Relaxed surfaces of Mn2As2O7 (C2)

Miller indices refer to the conventional cell with roughly a = 6.7 Å, b = 8.8 Å, c = 4.8 Å, beta = 102.8°. A slab's termination, or an adsorbate's site, needn't be the most stable one. Unless it was free, the lattice is the bulk crystal's, which may come from another functional.

A (001) slab (8 As, 8 Mn and 28 O atoms), relaxed in r2SCAN:
44
Lattice="6.7594 0 0 0 8.7461 0 0 0 23.6614" pbc="T T F"
O 5.801 1.417 7.977
O 5.777 7.334 7.966
Mn 0.796 2.162 8.302
O 2.602 2.942 8.282
O 2.537 5.771 8.278
O 0.045 4.315 8.433
Mn 0.74 6.55 8.362
O 3.58 0.018 8.505
As 5.314 0.004 8.711
As 2.788 4.363 9.133
O 1.125 8.735 9.137
O 4.375 4.466 9.808
As 6.08 4.357 9.941
As 2.594 8.73 9.944
O 5.394 8.74 10.413
O 1.943 4.335 10.6
O 6.432 5.825 10.71
O 6.353 2.933 10.799
O 2.871 7.337 10.847
O 2.848 1.362 10.878
Mn 4.942 1.624 11.741
Mn 4.983 7.077 11.713
Mn 1.647 5.997 11.942
Mn 1.609 2.706 11.968
O 3.714 2.963 12.833
O 3.742 5.734 12.8
O 0.222 7.287 12.902
O 0.174 1.437 12.95
O 4.646 8.707 13.079
O 1.199 4.369 13.27
As 3.996 4.355 13.735
As 0.511 8.725 13.737
O 2.214 0.049 13.879
O 5.468 4.356 14.536
As 3.805 8.726 14.548
As 1.279 4.369 14.973
O 3.014 4.382 15.178
O 6.541 8.696 15.244
Mn 5.84 2.176 15.332
O 4.041 1.391 15.403
Mn 5.808 6.529 15.361
O 4.003 7.305 15.396
O 0.813 2.951 15.71
O 0.792 5.779 15.712

A (001) slab with OH added as an adsorbate (8 As, 1 H, 8 Mn and 29 O atoms, net moment 1 μB), relaxed in r2SCAN with the first 14 atoms held:
46
Lattice="6.7594 0 0 0 8.7461 0 0 0 23.6614" pbc="T T F"
O 5.819 1.417 6.712
O 5.756 7.341 6.726
Mn 0.832 2.146 6.968
O 2.643 2.921 7.031
O 2.484 5.743 7.038
O 0.041 4.205 7.197
Mn 0.706 6.558 7.216
O 3.574 0.062 7.257
As 5.308 0.02 7.458
As 2.787 4.345 7.886
O 1.122 8.702 7.896
O 4.374 4.53 8.555
As 6.073 4.328 8.695
As 2.592 8.729 8.698
O 5.394 0.053 9.162
O 1.94 4.291 9.349
O 6.484 5.844 9.354
O 2.951 7.331 9.557
O 2.787 1.345 9.668
O 6.284 2.977 9.684
Mn 5.078 7.097 10.43
Mn 4.844 1.636 10.499
Mn 1.737 6.002 10.627
Mn 1.547 2.733 10.761
O 0.398 7.451 11.392
O 3.828 5.741 11.47
O 3.6 2.961 11.563
O 4.656 8.698 11.805
O 0.249 1.492 11.964
O 1.253 4.469 11.994
As 4.036 4.36 12.408
As 0.619 8.678 12.505
O 2.27 8.726 12.925
O 5.553 4.178 13.047
As 3.941 8.733 13.336
As 1.344 4.522 13.69
O 3.089 4.524 13.876
Mn 5.951 2.345 13.959
O 6.554 8.468 13.958
O 4.227 1.403 14.15
O 4.164 7.319 14.222
O 0.897 6.019 14.3
O 0.88 3.163 14.518
Mn 5.926 6.719 14.59
H 4.424 5.396 15.752
O 5.387 5.486 15.755

A (001) slab with O added as an adsorbate (8 As, 8 Mn and 29 O atoms), relaxed in r2SCAN with the first 14 atoms held:
45
Lattice="6.7594 0 0 0 8.7461 0 0 0 23.6614" pbc="T T F"
O 5.819 1.417 6.712
O 5.756 7.341 6.726
Mn 0.832 2.146 6.968
O 2.643 2.921 7.031
O 2.484 5.743 7.038
O 0.041 4.205 7.197
Mn 0.706 6.558 7.216
O 3.574 0.062 7.257
As 5.308 0.02 7.458
As 2.787 4.345 7.886
O 1.122 8.702 7.896
O 4.374 4.53 8.555
As 6.073 4.328 8.695
As 2.592 8.729 8.698
O 5.39 0.027 9.162
O 1.947 4.292 9.358
O 6.481 5.839 9.369
O 2.918 7.328 9.572
O 2.798 1.354 9.65
O 6.301 2.969 9.659
Mn 5.042 7.078 10.438
Mn 4.892 1.611 10.514
Mn 1.701 5.995 10.638
Mn 1.547 2.682 10.736
O 3.644 2.957 11.542
O 3.823 5.718 11.503
O 0.312 7.384 11.485
O 0.037 1.489 11.823
O 4.594 8.662 11.816
O 1.212 4.416 11.999
As 4.064 4.331 12.423
As 0.466 8.722 12.484
O 2.154 0.306 12.615
O 5.535 4.184 13.186
As 3.735 0.037 13.27
As 1.348 4.328 13.682
O 3.072 4.434 13.872
Mn 5.874 2.226 13.984
O 6.523 8.579 13.998
O 4.09 1.421 14.12
O 3.792 7.38 14.166
O 0.886 2.952 14.463
O 0.917 5.843 14.465
Mn 5.58 6.763 14.683
O 0.006 5.594 15.608

A (001) slab with O added as an adsorbate (8 As, 8 Mn and 29 O atoms, net moment 2 μB), relaxed in r2SCAN with the first 14 atoms held:
45
Lattice="6.7594 0 0 0 8.7461 0 0 0 23.6614" pbc="T T F"
O 5.819 1.417 6.712
O 5.756 7.341 6.726
Mn 0.832 2.146 6.968
O 2.643 2.921 7.031
O 2.484 5.743 7.038
O 0.041 4.205 7.197
Mn 0.706 6.558 7.216
O 3.574 0.062 7.257
As 5.308 0.02 7.458
As 2.787 4.345 7.886
O 1.122 8.702 7.896
O 4.374 4.53 8.555
As 6.073 4.328 8.695
As 2.592 8.729 8.698
O 5.389 0.056 9.162
O 1.94 4.306 9.35
O 6.486 5.846 9.348
O 2.791 1.36 9.647
O 2.942 7.346 9.585
O 6.277 2.974 9.685
Mn 4.795 1.668 10.461
Mn 5.097 7.101 10.46
Mn 1.563 2.755 10.734
Mn 1.744 6.009 10.656
O 0.345 7.422 11.441
O 3.861 5.707 11.483
O 3.573 2.965 11.586
O 4.713 0.02 11.79
O 0.495 1.468 11.989
O 1.144 4.469 11.974
As 4.018 4.347 12.467
As 0.728 8.641 12.522
O 2.357 8.22 12.884
O 5.479 4.066 13.195
As 3.99 8.624 13.312
As 1.246 4.497 13.664
O 2.985 4.547 13.865
Mn 5.941 2.192 13.997
O 6.694 8.642 14.027
O 4.415 7.202 14.104
O 4.147 1.286 14.174
O 0.775 6.009 14.26
O 0.809 3.169 14.552
Mn 6.118 6.968 14.904
O 5.635 6.718 16.39

A (001) slab with O2H added as an adsorbate (8 As, 1 H, 8 Mn and 30 O atoms, net moment 1 μB), relaxed in r2SCAN with the first 14 atoms held:
47
Lattice="6.7594 0 0 0 8.7461 0 0 0 23.6614" pbc="T T F"
O 5.819 1.417 6.712
O 5.756 7.341 6.726
Mn 0.832 2.146 6.968
O 2.643 2.921 7.031
O 2.484 5.743 7.038
O 0.041 4.205 7.197
Mn 0.706 6.558 7.216
O 3.574 0.062 7.257
As 5.308 0.02 7.458
As 2.787 4.345 7.886
O 1.122 8.702 7.896
O 4.374 4.53 8.555
As 6.073 4.328 8.695
As 2.592 8.729 8.698
O 5.387 0.043 9.163
O 1.942 4.288 9.352
O 6.48 5.843 9.357
O 2.934 7.327 9.559
O 2.796 1.344 9.67
O 6.29 2.971 9.669
Mn 5.045 7.082 10.422
Mn 4.878 1.626 10.523
Mn 1.702 5.997 10.624
Mn 1.555 2.709 10.751
O 0.341 7.423 11.402
O 3.788 5.751 11.499
O 3.642 2.977 11.58
O 4.631 8.668 11.82
O 0.147 1.483 11.884
O 1.159 4.434 11.961
As 3.997 4.381 12.452
As 0.537 8.689 12.476
O 2.218 0.092 12.782
O 5.465 4.274 13.232
As 3.855 8.721 13.32
As 1.25 4.478 13.659
O 2.982 4.485 13.859
Mn 5.844 2.331 13.999
O 6.52 8.48 13.952
O 4.144 1.378 14.159
O 4.056 7.317 14.227
O 0.821 5.964 14.307
O 0.798 3.108 14.483
Mn 5.857 6.701 14.571
O 5.474 5.832 16.118
H 3.628 6.211 16.232
O 4.156 5.399 16.332

A (001) slab with O2H added as an adsorbate (8 As, 1 H, 8 Mn and 30 O atoms, net moment 1 μB), relaxed in r2SCAN with the first 14 atoms held:
47
Lattice="6.7594 0 0 0 8.7461 0 0 0 23.6614" pbc="T T F"
O 5.819 1.417 6.712
O 5.756 7.341 6.726
Mn 0.832 2.146 6.968
O 2.643 2.921 7.031
O 2.484 5.743 7.038
O 0.041 4.205 7.197
Mn 0.706 6.558 7.216
O 3.574 0.062 7.257
As 5.308 0.02 7.458
As 2.787 4.345 7.886
O 1.122 8.702 7.896
O 4.374 4.53 8.555
As 6.073 4.328 8.695
As 2.592 8.729 8.698
O 5.391 0.048 9.161
O 1.942 4.288 9.351
O 6.481 5.843 9.356
O 2.939 7.329 9.56
O 2.791 1.346 9.669
O 6.289 2.974 9.676
Mn 5.058 7.09 10.423
Mn 4.863 1.634 10.504
Mn 1.716 5.997 10.627
Mn 1.56 2.717 10.754
O 0.361 7.438 11.397
O 3.803 5.748 11.48
O 3.631 2.978 11.566
O 4.657 8.69 11.806
O 0.183 1.496 11.939
O 1.2 4.436 11.97
As 4.017 4.378 12.434
As 0.573 8.684 12.49
O 2.246 0.065 12.801
O 5.505 4.24 13.16
As 3.892 8.725 13.313
As 1.298 4.501 13.666
Mn 5.906 2.323 13.933
O 3.031 4.502 13.868
O 6.556 8.481 13.972
O 4.187 1.382 14.151
O 4.096 7.31 14.187
O 0.86 6.005 14.264
O 0.823 3.153 14.511
Mn 5.91 6.73 14.602
O 5.338 5.524 15.828
O 5.222 6.64 16.726
H 4.275 6.851 16.655

A (001) slab with O2H added as an adsorbate (8 As, 1 H, 8 Mn and 30 O atoms, net moment 1 μB), relaxed in r2SCAN with the first 14 atoms held:
47
Lattice="6.7594 0 0 0 8.7461 0 0 0 23.6614" pbc="T T F"
O 5.819 1.417 6.712
O 5.756 7.341 6.726
Mn 0.832 2.146 6.968
O 2.643 2.921 7.031
O 2.484 5.743 7.038
O 0.041 4.205 7.197
Mn 0.706 6.558 7.216
O 3.574 0.062 7.257
As 5.308 0.02 7.458
As 2.787 4.345 7.886
O 1.122 8.702 7.896
O 4.374 4.53 8.555
As 6.073 4.328 8.695
As 2.592 8.729 8.698
O 5.394 0.031 9.164
O 1.942 4.278 9.352
O 6.467 5.842 9.366
O 2.93 7.323 9.553
O 2.819 1.341 9.667
O 6.297 2.967 9.659
Mn 5.035 7.103 10.435
Mn 4.947 1.604 10.563
Mn 1.676 5.986 10.598
Mn 1.554 2.661 10.721
O 0.365 7.355 11.444
O 3.719 5.774 11.491
O 3.691 2.981 11.581
O 0.201 1.363 11.756
O 4.536 8.689 11.83
O 1.138 4.38 11.948
As 3.954 4.407 12.429
As 0.547 8.644 12.507
O 2.163 0.081 13.057
O 5.412 4.45 13.256
As 3.862 8.728 13.377
As 1.21 4.358 13.637
O 2.943 4.389 13.861
O 6.437 8.306 13.909
O 4.04 7.276 14.217
O 4.153 1.359 14.261
O 0.721 2.964 14.403
O 0.74 5.774 14.426
Mn 5.507 2.733 14.516
Mn 5.773 6.543 14.461
O 5.101 5.569 15.893
O 5.636 4.258 16.13
H 6.567 4.43 16.345

A (001) slab with OH added as an adsorbate (8 As, 1 H, 8 Mn and 29 O atoms, net moment 1 μB), relaxed in r2SCAN with the first 14 atoms held:
46
Lattice="6.7594 0 0 0 8.7461 0 0 0 23.6614" pbc="T T F"
O 5.819 1.417 6.712
O 5.756 7.341 6.726
Mn 0.832 2.146 6.968
O 2.643 2.921 7.031
O 2.484 5.743 7.038
O 0.041 4.205 7.197
Mn 0.706 6.558 7.216
O 3.574 0.062 7.257
As 5.308 0.02 7.458
As 2.787 4.345 7.886
O 1.122 8.702 7.896
O 4.374 4.53 8.555
As 6.073 4.328 8.695
As 2.592 8.729 8.698
O 5.387 8.699 9.161
O 1.939 4.292 9.349
O 6.445 5.827 9.435
O 2.893 1.345 9.627
O 6.32 2.947 9.611
O 2.837 7.326 9.602
Mn 4.884 7.015 10.401
Mn 5.013 1.566 10.518
Mn 1.657 2.655 10.69
Mn 1.61 5.925 10.711
O 0.309 1.221 11.442
O 3.766 2.915 11.537
O 3.642 5.7 11.508
O 4.695 8.629 11.816
O 0.363 7.156 11.949
O 1.24 4.251 12.008
As 4.022 4.321 12.42
As 0.637 8.72 12.506
O 2.303 0.212 12.83
O 5.537 4.513 13.058
As 3.929 8.662 13.321
As 1.324 4.178 13.703
O 3.07 4.221 13.891
O 6.608 0.113 13.992
Mn 5.905 6.336 13.999
O 4.133 7.235 14.141
O 4.227 1.307 14.225
O 0.915 2.657 14.285
Mn 5.98 1.89 14.606
O 0.83 5.511 14.559
O 5.419 3.121 15.765
H 4.455 3.184 15.758

A (001) slab with O added as an adsorbate (8 As, 8 Mn and 29 O atoms, net moment 2 μB), relaxed in r2SCAN with the first 14 atoms held:
45
Lattice="6.7594 0 0 0 8.7461 0 0 0 23.6614" pbc="T T F"
O 5.819 1.417 6.712
O 5.756 7.341 6.726
Mn 0.832 2.146 6.968
O 2.643 2.921 7.031
O 2.484 5.743 7.038
O 0.041 4.205 7.197
Mn 0.706 6.558 7.216
O 3.574 0.062 7.257
As 5.308 0.02 7.458
As 2.787 4.345 7.886
O 1.122 8.702 7.896
O 4.374 4.53 8.555
As 6.073 4.328 8.695
As 2.592 8.729 8.698
O 5.385 8.719 9.163
O 1.938 4.282 9.348
O 6.44 5.829 9.426
O 6.319 2.94 9.602
O 2.874 7.309 9.561
O 2.86 1.332 9.661
Mn 4.883 7.006 10.391
Mn 5.002 1.591 10.543
Mn 1.627 2.666 10.71
Mn 1.646 5.922 10.663
O 0.241 1.303 11.559
O 3.774 2.985 11.554
O 3.61 5.729 11.563
O 0.528 7.261 11.753
O 4.624 8.611 11.787
O 1.059 4.283 11.97
As 3.962 4.36 12.508
As 0.679 8.739 12.505
O 2.286 0.505 12.95
As 3.912 0.042 13.302
O 5.389 4.652 13.306
As 1.136 4.243 13.659
O 2.878 4.192 13.876
O 4.447 1.486 14.039
O 6.645 8.581 13.995
Mn 5.812 6.513 14.199
O 4.023 7.428 14.241
O 0.64 2.746 14.278
O 0.739 5.575 14.566
Mn 6.076 1.636 14.89
O 6.166 1.19 16.395

A (001) slab with O2H added as an adsorbate (8 As, 1 H, 8 Mn and 30 O atoms, net moment 1 μB), relaxed in r2SCAN with the first 14 atoms held:
47
Lattice="6.7594 0 0 0 8.7461 0 0 0 23.6614" pbc="T T F"
O 5.819 1.417 6.712
O 5.756 7.341 6.726
Mn 0.832 2.146 6.968
O 2.643 2.921 7.031
O 2.484 5.743 7.038
O 0.041 4.205 7.197
Mn 0.706 6.558 7.216
O 3.574 0.062 7.257
As 5.308 0.02 7.458
As 2.787 4.345 7.886
O 1.122 8.702 7.896
O 4.374 4.53 8.555
As 6.073 4.328 8.695
As 2.592 8.729 8.698
O 5.384 0.003 9.163
O 1.947 4.308 9.358
O 6.475 5.84 9.376
O 2.827 1.356 9.632
O 6.291 2.965 9.64
O 2.901 7.331 9.601
Mn 4.903 1.613 10.51
Mn 5.025 7.057 10.46
Mn 1.557 2.698 10.7
Mn 1.671 5.988 10.651
O 0.149 1.417 11.584
O 3.569 2.918 11.555
O 3.912 5.657 11.621
O 0.301 7.322 11.581
O 4.624 8.683 11.825
O 1.096 4.42 11.979
As 0.509 0.015 12.427
As 3.982 4.233 12.516
O 2.198 0.214 12.675
As 3.796 0.056 13.293
O 5.411 3.935 13.345
As 1.181 4.391 13.669
O 2.92 4.423 13.898
O 6.527 8.737 13.93
O 4.047 1.502 14.096
O 3.975 7.428 14.226
Mn 5.771 2.257 14.441
O 0.791 2.944 14.437
Mn 5.826 6.827 14.413
O 0.652 5.754 14.468
O 5.848 1.685 16.173
H 0.914 1.983 16.538
O 0.344 1.196 16.588

A (001) slab with O2H added as an adsorbate (8 As, 1 H, 8 Mn and 30 O atoms, net moment 1 μB), relaxed in r2SCAN with the first 14 atoms held:
47
Lattice="6.7594 0 0 0 8.7461 0 0 0 23.6614" pbc="T T F"
O 5.819 1.417 6.712
O 5.756 7.341 6.726
Mn 0.832 2.146 6.968
O 2.643 2.921 7.031
O 2.484 5.743 7.038
O 0.041 4.205 7.197
Mn 0.706 6.558 7.216
O 3.574 0.062 7.257
As 5.308 0.02 7.458
As 2.787 4.345 7.886
O 1.122 8.702 7.896
O 4.374 4.53 8.555
As 6.073 4.328 8.695
As 2.592 8.729 8.698
O 5.385 0.002 9.162
O 1.947 4.32 9.358
O 6.472 5.841 9.373
O 2.84 1.357 9.627
O 6.295 2.965 9.643
O 2.892 7.332 9.607
Mn 4.92 1.612 10.506
Mn 5.015 7.061 10.467
Mn 1.569 2.708 10.678
Mn 1.64 6.009 10.664
O 3.573 2.917 11.535
O 0.237 1.386 11.574
O 3.907 5.662 11.638
O 0.208 7.289 11.598
O 4.658 8.713 11.838
O 1.102 4.417 11.976
As 0.511 8.727 12.434
As 3.967 4.228 12.509
O 2.219 8.592 12.629
As 3.798 0.027 13.289
O 5.403 3.917 13.329
As 1.174 4.349 13.666
O 2.915 4.375 13.9
O 6.567 0.003 13.957
O 3.958 1.498 14.065
O 4.045 7.438 14.264
O 0.763 2.896 14.4
Mn 5.879 6.824 14.411
Mn 5.699 2.323 14.47
O 0.668 5.711 14.483
O 5.785 1.55 16.119
H 3.984 2.083 16.402
O 4.83 2.55 16.518

A (001) slab (8 As, 8 Mn and 28 O atoms), relaxed in r2SCAN with the first 14 atoms held:
44
Lattice="6.7594 0 0 0 8.7461 0 0 0 23.6614" pbc="T T F"
O 5.819 1.417 6.712
O 5.756 7.341 6.726
Mn 0.832 2.146 6.968
O 2.643 2.921 7.031
O 2.484 5.743 7.038
O 0.041 4.205 7.197
Mn 0.706 6.558 7.216
O 3.574 0.062 7.257
As 5.308 0.02 7.458
As 2.787 4.345 7.886
O 1.122 8.702 7.896
O 4.374 4.53 8.555
As 6.073 4.328 8.695
As 2.592 8.729 8.698
O 5.393 0.025 9.161
O 1.947 4.288 9.357
O 6.476 5.839 9.37
O 2.913 7.327 9.571
O 2.81 1.352 9.654
O 6.298 2.968 9.657
Mn 5.022 7.071 10.421
Mn 4.901 1.61 10.509
Mn 1.57 2.695 10.747
Mn 1.686 5.983 10.65
O 3.773 5.727 11.508
O 0.296 7.349 11.497
O 3.683 2.955 11.59
O 0.109 1.471 11.806
O 4.643 8.664 11.805
O 1.201 4.395 12.003
As 3.996 4.359 12.463
As 0.518 8.701 12.47
O 2.216 0.164 12.608
O 5.469 4.34 13.262
As 3.805 8.717 13.277
As 1.285 4.39 13.707
Mn 5.879 2.192 13.933
O 3.019 4.424 13.907
O 6.548 8.566 13.967
O 4.106 1.368 14.128
O 3.949 7.29 14.127
Mn 5.762 6.516 14.195
O 0.828 2.969 14.442
O 0.777 5.792 14.448
